Relaxed structures from a DFT study of Co on W's site at the 1/2⟨111⟩ edge dislocation in W (Im-3m)

They can include metastable forms and reference structures, such as a clean host or a free molecule. Learned potentials proposed many of the starting structures, and made any amorphous part.

The defect in the dipole's cell (CoW608), relaxed in PBEsol with the first 428 atoms held:
609
Lattice="39.8148 0 0 0.4843 31.2347 -2.5757 0 0 7.7272" pbc="T T T"
W 19.298 15.622 -1.289
W 0.711 15.689 -1.291
W 3.355 15.82 -1.294
W 16.659 15.759 -1.286
W 6.01 15.929 -1.294
W 14.012 15.882 -1.284
W 8.679 15.984 -1.291
W 11.351 15.967 -1.287
W 0.592 20.234 -1.29
W 19.429 20.182 -1.291
W 3.272 20.339 -1.292
W 16.762 20.297 -1.286
W 5.967 20.417 -1.292
W 11.377 20.444 -1.288
W 14.076 20.389 -1.286
W 8.672 20.455 -1.29
W 3.152 24.807 -1.289
W 16.925 24.777 -1.291
W 5.909 24.88 -1.291
W 8.663 24.918 -1.29
W 11.415 24.911 -1.289
W 14.168 24.861 -1.289
W 40.011 29.091 -1.287
W 3.028 29.21 -1.289
W 17.08 29.177 -1.29
W 5.849 29.31 -1.29
W 14.257 29.289 -1.29
W 8.653 29.368 -1.291
W 11.45 29.361 -1.29
W 5.374 9.097 -0.057
W 7.901 9.272 -0.063
W 0.574 0.068 -0.001
W 17.627 0.074 -0.002
W 3.426 0.197 -0.001
W 14.772 0.211 -0.003
W 6.273 0.311 -0.003
W 11.928 0.324 0
W 9.102 0.365 -0.002
W 26.237 4.12 -0.001
W 31.789 4.123 0.001
W 23.455 4.192 0
W 34.573 4.195 0
W 20.657 4.295 0.002
W 37.372 4.295 -0.003
W 0.37 4.408 -0.006
W 17.84 4.415 0.005
W 3.21 4.536 -0.01
W 14.991 4.553 0.006
W 6.105 4.687 -0.01
W 12.079 4.715 -0.001
W 9.093 4.819 0
W 23.569 8.638 -0.002
W 26.292 8.576 -0.002
W 29.019 8.553 -0.001
W 31.748 8.574 0.001
W 34.474 8.634 0.002
W 20.855 8.729 0.001
W 37.193 8.722 -0.002
W 18.154 8.838 0.008
W 39.901 8.827 -0.008
W 2.76 8.949 -0.023
W 15.489 8.968 0.026
W 10.375 9.293 0.041
W 29.024 13.022 -0.001
W 31.713 13.048 0.002
W 23.664 13.137 -0.005
W 26.338 13.055 -0.004
W 34.39 13.124 0.003
W 37.052 13.234 0.002
W 21.007 13.252 -0.003
W 18.364 13.384 -0.001
W 39.701 13.363 0
W 2.523 13.502 -0.004
W 15.731 13.528 0.002
W 5.157 13.643 -0.005
W 7.801 13.742 -0.004
W 13.098 13.666 0.002
W 10.452 13.753 0
W 18.472 17.949 0.001
W 39.592 17.923 -0.003
W 2.43 18.047 -0.005
W 5.097 18.148 -0.005
W 15.82 18.071 0.002
W 7.779 18.21 -0.003
W 10.468 18.217 0
W 13.151 18.166 0.002
W 18.644 22.481 -0.005
W 2.308 22.552 -0.002
W 5.031 22.632 -0.004
W 15.933 22.578 -0.001
W 7.758 22.681 -0.003
W 10.486 22.687 -0.001
W 13.212 22.651 0
W 18.875 26.91 -0.005
W 2.158 26.983 0
W 16.072 27.02 -0.002
W 4.952 27.076 -0.002
W 7.733 27.134 -0.003
W 10.508 27.145 -0.002
W 13.285 27.104 -0.001
W 38.972 31.217 -0.001
W 12.895 9.13 0.063
W 7.845 6.914 1.249
W 22.458 2.027 1.288
W 36.509 2.071 1.286
W 19.623 2.152 1.289
W 39.346 2.193 1.285
W 2.385 2.325 1.284
W 16.77 2.29 1.288
W 13.895 2.44 1.286
W 5.261 2.468 1.286
W 8.141 2.579 1.282
W 11.014 2.568 1.288
W 28.098 6.325 1.287
W 30.85 6.332 1.288
W 22.591 6.436 1.289
W 25.346 6.362 1.287
W 33.605 6.383 1.288
W 19.829 6.534 1.292
W 36.365 6.465 1.286
W 17.058 6.646 1.3
W 39.13 6.564 1.281
W 2.091 6.674 1.271
W 4.908 6.789 1.259
W 14.248 6.765 1.31
W 11.331 6.902 1.325
W 25.418 10.831 1.284
W 28.12 10.79 1.286
W 30.826 10.796 1.288
W 33.528 10.847 1.29
W 22.728 10.913 1.284
W 36.219 10.936 1.29
W 20.054 11.022 1.287
W 38.894 11.047 1.287
W 17.401 11.149 1.293
W 1.731 11.175 1.279
W 4.355 11.326 1.27
W 14.775 11.3 1.302
W 6.958 11.479 1.267
W 9.565 11.543 1.288
W 12.173 11.461 1.306
W 22.818 15.442 1.283
W 36.124 15.464 1.291
W 20.178 15.576 1.285
W 38.766 15.598 1.287
W 1.592 15.734 1.284
W 17.539 15.714 1.289
W 14.896 15.844 1.292
W 4.239 15.86 1.281
W 12.24 15.945 1.29
W 6.899 15.955 1.283
W 9.57 15.986 1.287
W 1.483 20.271 1.284
W 17.653 20.261 1.288
W 4.169 20.369 1.283
W 6.868 20.435 1.285
W 12.278 20.431 1.289
W 14.973 20.361 1.29
W 9.574 20.457 1.287
W 1.309 24.746 1.289
W 17.845 24.745 1.283
W 4.072 24.835 1.286
W 15.086 24.836 1.286
W 6.828 24.898 1.285
W 9.58 24.921 1.286
W 12.332 24.899 1.287
W 1.141 29.131 1.288
W 18.025 29.135 1.285
W 3.97 29.246 1.286
W 6.786 29.336 1.285
W 12.383 29.343 1.285
W 15.196 29.255 1.286
W 9.586 29.374 1.285
W 3.644 8.994 2.544
W 6.228 9.16 2.504
W 8.746 9.3 2.54
W 18.579 0.028 2.575
W 1.525 0.112 2.575
W 4.377 0.238 2.574
W 15.724 0.166 2.573
W 7.218 0.338 2.571
W 12.874 0.291 2.574
W 10.042 0.362 2.574
W 27.163 4.106 2.575
W 29.937 4.099 2.576
W 32.716 4.143 2.576
W 24.384 4.164 2.575
W 35.505 4.226 2.575
W 21.591 4.258 2.577
W 38.308 4.331 2.572
W 1.313 4.449 2.568
W 18.781 4.373 2.579
W 15.946 4.505 2.583
W 4.167 4.583 2.566
W 7.089 4.737 2.574
W 13.058 4.661 2.581
W 10.076 4.81 2.566
W 24.476 8.614 2.573
W 27.2 8.563 2.574
W 29.928 8.555 2.576
W 32.656 8.59 2.577
W 21.758 8.696 2.575
W 35.381 8.661 2.577
W 19.052 8.8 2.581
W 38.098 8.755 2.572
W 0.982 8.865 2.564
W 16.375 8.921 2.593
W 13.754 9.07 2.625
W 11.222 9.255 2.642
W 27.232 13.038 2.573
W 29.921 13.024 2.576
W 24.554 13.105 2.571
W 32.607 13.068 2.578
W 21.891 13.211 2.572
W 35.28 13.158 2.579
W 19.244 13.339 2.574
W 37.936 13.276 2.577
W 0.766 13.408 2.574
W 16.608 13.479 2.577
W 3.401 13.55 2.571
W 13.976 13.623 2.578
W 6.037 13.683 2.571
W 11.336 13.732 2.577
W 8.685 13.758 2.573
W 19.353 17.905 2.576
W 0.66 17.966 2.572
W 16.705 18.033 2.577
W 3.317 18.084 2.57
W 14.043 18.138 2.578
W 5.99 18.174 2.571
W 8.675 18.219 2.573
W 11.364 18.205 2.576
W 16.838 22.548 2.574
W 3.215 22.581 2.572
W 14.12 22.63 2.576
W 5.939 22.653 2.572
W 8.667 22.688 2.573
W 11.395 22.68 2.575
W 3.09 27.016 2.574
W 17.005 26.986 2.572
W 5.88 27.1 2.573
W 8.658 27.144 2.573
W 11.433 27.137 2.574
W 14.212 27.08 2.574
W 20.015 31.216 2.575
W 3.022 6.712 3.841
W 5.87 6.835 3.829
W 5.223 11.382 3.842
W 7.826 11.514 3.846
W 20.57 2.109 3.864
W 37.454 2.111 3.861
W 0.48 2.236 3.86
W 17.724 2.243 3.864
W 3.342 2.372 3.86
W 14.856 2.39 3.862
W 6.223 2.512 3.862
W 11.973 2.532 3.86
W 9.099 2.584 3.859
W 26.263 6.345 3.862
W 29.015 6.322 3.863
W 31.768 6.345 3.864
W 23.51 6.408 3.863
W 34.524 6.407 3.863
W 20.75 6.499 3.866
W 37.286 6.497 3.86
W 0.238 6.599 3.854
W 17.984 6.607 3.872
W 15.193 6.724 3.884
W 8.96 6.919 3.85
W 12.319 6.864 3.899
W 26.318 10.813 3.861
W 29.022 10.786 3.862
W 31.728 10.808 3.864
W 23.624 10.882 3.859
W 34.427 10.874 3.866
W 20.943 10.983 3.861
W 37.113 10.971 3.865
W 18.283 11.105 3.866
W 39.78 11.088 3.86
W 2.609 11.222 3.852
W 15.648 11.246 3.874
W 13.041 11.413 3.883
W 10.437 11.53 3.874
W 21.058 15.53 3.86
W 37.005 15.508 3.865
W 39.646 15.643 3.862
W 18.419 15.668 3.863
W 2.473 15.778 3.858
W 15.778 15.802 3.867
W 5.124 15.897 3.857
W 13.127 15.916 3.867
W 7.788 15.974 3.86
W 10.46 15.981 3.864
W 18.542 20.222 3.863
W 2.377 20.306 3.859
W 15.868 20.331 3.865
W 5.068 20.395 3.859
W 7.77 20.447 3.861
W 13.178 20.412 3.865
W 10.476 20.453 3.863
W 2.231 24.778 3.863
W 16.005 24.808 3.861
W 4.99 24.859 3.861
W 7.746 24.911 3.861
W 10.498 24.919 3.862
W 13.25 24.882 3.862
W 18.971 29.092 3.86
W 2.086 29.171 3.863
W 16.137 29.217 3.861
W 4.91 29.28 3.861
W 13.319 29.319 3.861
W 7.72 29.356 3.861
W 10.518 29.371 3.861
W 16.676 0.12 5.149
W 5.325 0.277 5.149
W 13.822 0.253 5.149
W 8.161 0.356 5.148
W 36.438 4.259 5.149
W 39.246 4.369 5.146
W 2.259 4.491 5.142
W 5.133 4.634 5.141
W 11.078 4.768 5.137
W 25.384 8.593 5.149
W 39.001 8.79 5.146
W 1.873 8.905 5.135
W 4.513 9.043 5.108
W 7.064 9.223 5.073
W 28.128 13.027 5.149
W 25.445 13.078 5.147
W 22.777 13.173 5.147
W 20.125 13.295 5.148
W 1.645 13.455 5.149
W 4.278 13.598 5.146
W 6.918 13.717 5.147
W 38.711 17.879 5.149
W 1.544 18.008 5.147
W 4.206 18.118 5.146
W 6.884 18.195 5.147
W 17.742 22.515 5.148
W 4.122 22.608 5.147
W 6.848 22.669 5.148
W 17.939 26.949 5.147
W 6.806 27.119 5.148
W 9.583 27.148 5.149
W 15.141 27.052 5.149
W 39.438 0.025 5.15
W 2.475 0.155 5.151
W 10.984 0.347 5.151
W 25.311 4.14 5.151
W 28.088 4.098 5.151
W 30.863 4.108 5.152
W 22.524 4.224 5.152
W 33.644 4.167 5.151
W 19.72 4.334 5.154
W 16.896 4.459 5.158
W 14.028 4.606 5.156
W 8.095 4.783 5.159
W 28.11 8.556 5.15
W 30.838 8.562 5.152
W 33.565 8.611 5.153
W 22.663 8.666 5.15
W 36.287 8.69 5.151
W 19.952 8.763 5.154
W 17.263 8.878 5.163
W 14.616 9.017 5.187
W 12.057 9.2 5.225
W 9.556 9.3 5.156
W 30.817 13.033 5.152
W 33.499 13.094 5.154
W 36.167 13.195 5.154
W 38.819 13.319 5.152
W 17.486 13.431 5.151
W 14.854 13.577 5.154
W 12.218 13.703 5.154
W 9.568 13.762 5.15
W 20.233 17.86 5.15
W 17.589 17.992 5.153
W 14.932 18.106 5.154
W 9.572 18.221 5.15
W 12.259 18.189 5.153
W 1.403 22.52 5.151
W 15.027 22.606 5.151
W 9.577 22.69 5.15
W 12.304 22.668 5.151
W 1.223 26.947 5.152
W 4.022 27.047 5.15
W 12.358 27.123 5.15
W 20.968 31.17 5.151
W 21.515 2.067 6.44
W 18.675 2.197 6.44
W 38.399 2.151 6.436
W 1.431 2.28 6.436
W 15.814 2.339 6.439
W 4.301 2.42 6.437
W 12.933 2.49 6.436
W 7.182 2.55 6.436
W 10.057 2.582 6.439
W 27.181 6.332 6.438
W 29.933 6.325 6.439
W 24.428 6.383 6.439
W 32.686 6.362 6.44
W 35.444 6.435 6.438
W 21.671 6.467 6.441
W 38.208 6.53 6.435
W 1.163 6.636 6.426
W 18.907 6.569 6.446
W 3.961 6.749 6.413
W 6.849 6.882 6.393
W 27.219 10.799 6.437
W 29.924 10.788 6.439
W 32.629 10.825 6.441
W 21.835 10.947 6.436
W 24.52 10.855 6.435
W 35.324 10.903 6.442
W 38.005 11.008 6.439
W 0.849 11.131 6.433
W 19.167 11.063 6.44
W 16.523 11.196 6.447
W 3.483 11.273 6.424
W 6.089 11.435 6.417
W 8.694 11.537 6.429
W 21.938 15.485 6.435
W 37.886 15.553 6.44
W 16.128 6.685 6.456
W 13.293 6.811 6.466
W 10.273 6.922 6.451
W 13.906 11.357 6.457
W 11.304 11.501 6.455
W 29.901 19.739 -1.262
W 27.299 19.766 -1.287
W 32.509 19.807 -1.269
W 24.688 19.886 -1.3
W 22.072 20.045 -1.295
W 35.116 19.968 -1.276
W 37.749 20.108 -1.285
W 28.325 24.334 -1.256
W 25.289 24.43 -1.313
W 34.653 24.49 -1.271
W 22.46 24.556 -1.302
W 37.443 24.605 -1.281
W 0.39 24.712 -1.285
W 19.686 24.674 -1.296
W 28.53 28.65 -1.306
W 31.404 28.67 -1.294
W 25.659 28.752 -1.293
W 34.291 28.817 -1.295
W 22.778 28.905 -1.291
W 19.92 29.048 -1.291
W 37.165 28.964 -1.289
W 31.778 24.352 -1.248
W 29.012 4.093 -0.001
W 26.383 17.549 0.002
W 29.029 17.5 0.006
W 31.675 17.537 0.007
W 34.316 17.645 0.005
W 23.743 17.666 -0.001
W 21.111 17.812 -0.001
W 36.95 17.786 0.001
W 26.537 22.056 -0.048
W 29.032 22.063 0.05
W 23.973 22.222 -0.029
W 34.093 22.196 0.038
W 36.731 22.333 0.012
W 21.329 22.365 -0.011
W 39.414 22.45 0.003
W 30.484 26.441 -0.031
W 27.487 26.479 0.013
W 24.555 26.638 -0.008
W 33.469 26.602 0.001
W 21.697 26.784 -0.008
W 36.344 26.753 0.003
W 39.168 26.874 0.002
W 27.612 30.887 -0.006
W 30.43 30.871 -0.001
W 24.774 30.987 -0.003
W 33.264 30.957 -0.004
W 21.92 31.124 0
W 36.117 31.085 -0.004
W 31.54 22.022 0.076
Co 30.279 24.194 1.153
W 25.279 1.921 1.285
W 28.079 1.865 1.285
W 30.873 1.881 1.285
W 33.682 1.959 1.287
W 25.471 15.33 1.285
W 28.137 15.269 1.287
W 30.806 15.276 1.292
W 33.47 15.349 1.293
W 28.165 19.746 1.284
W 25.554 19.83 1.275
W 30.763 19.764 1.314
W 33.372 19.864 1.308
W 22.947 19.995 1.28
W 35.989 20.017 1.296
W 20.312 20.138 1.285
W 38.633 20.152 1.289
W 26.247 24.372 1.256
W 32.796 24.393 1.318
W 23.4 24.518 1.269
W 35.6 24.53 1.304
W 20.609 24.636 1.279
W 38.362 24.642 1.293
W 29.491 28.623 1.277
W 26.615 28.705 1.281
W 32.37 28.718 1.28
W 23.736 28.855 1.285
W 35.254 28.869 1.284
W 20.87 29.001 1.285
W 38.116 29.007 1.287
W 27.361 21.974 2.544
W 24.834 22.17 2.541
W 31.497 26.477 2.542
W 27.264 17.521 2.577
W 29.911 17.5 2.581
W 24.623 17.623 2.576
W 32.555 17.569 2.581
W 35.194 17.692 2.58
W 21.989 17.764 2.575
W 37.83 17.832 2.575
W 29.848 22.038 2.61
W 32.375 22.09 2.648
W 34.964 22.244 2.601
W 22.217 22.321 2.561
W 19.542 22.443 2.57
W 37.622 22.374 2.585
W 0.501 22.486 2.577
W 28.509 26.367 2.551
W 25.527 26.578 2.568
W 22.645 26.739 2.568
W 34.438 26.658 2.578
W 37.289 26.796 2.581
W 19.812 26.871 2.57
W 40.103 26.911 2.577
W 25.724 30.947 2.574
W 28.555 30.863 2.568
W 31.373 30.892 2.572
W 34.215 30.998 2.573
W 22.872 31.078 2.576
W 37.069 31.13 2.572
W 27.22 24.328 3.841
W 24.332 24.475 3.849
W 27.588 28.642 3.842
W 26.214 1.897 3.861
W 29.009 1.864 3.862
W 31.807 1.902 3.862
W 23.401 1.989 3.863
W 34.622 1.994 3.862
W 26.36 15.304 3.861
W 29.027 15.264 3.865
W 31.696 15.293 3.869
W 23.702 15.401 3.86
W 34.356 15.384 3.869
W 29.032 19.723 3.872
W 26.426 19.789 3.857
W 31.629 19.786 3.88
W 23.82 19.943 3.854
W 34.243 19.916 3.877
W 21.194 20.093 3.859
W 36.868 20.064 3.869
W 39.519 20.193 3.863
W 30.764 24.321 3.891
W 33.706 24.45 3.888
W 21.532 24.598 3.85
W 36.516 24.567 3.876
W 18.765 24.71 3.858
W 39.286 24.678 3.867
W 30.455 28.64 3.854
W 24.699 28.8 3.86
W 33.328 28.764 3.853
W 36.21 28.917 3.861
W 21.824 28.955 3.861
W 39.065 29.05 3.864
W 22.866 17.715 5.149
W 28.216 21.978 5.136
W 25.689 22.107 5.111
W 23.099 22.273 5.132
W 20.438 22.405 5.143
W 29.493 26.396 5.132
W 26.506 26.516 5.148
W 32.484 26.539 5.147
W 23.597 26.691 5.145
W 20.753 26.828 5.145
W 26.668 30.912 5.143
W 29.492 30.862 5.145
W 32.318 30.921 5.149
W 35.165 31.041 5.147
W 38.02 31.174 5.149
W 28.146 17.507 5.155
W 30.792 17.514 5.159
W 25.503 17.583 5.154
W 33.434 17.607 5.155
W 36.072 17.738 5.154
W 30.703 21.98 5.227
W 33.231 22.143 5.204
W 35.843 22.291 5.169
W 38.515 22.413 5.156
W 35.393 26.706 5.157
W 38.228 26.834 5.154
W 23.823 31.033 5.15
W 27.147 1.877 6.437
W 29.941 1.867 6.437
W 32.743 1.928 6.438
W 24.34 1.953 6.437
W 35.564 2.031 6.438
W 27.248 15.282 6.438
W 29.916 15.267 6.442
W 32.583 15.319 6.445
W 24.586 15.365 6.435
W 35.239 15.424 6.443
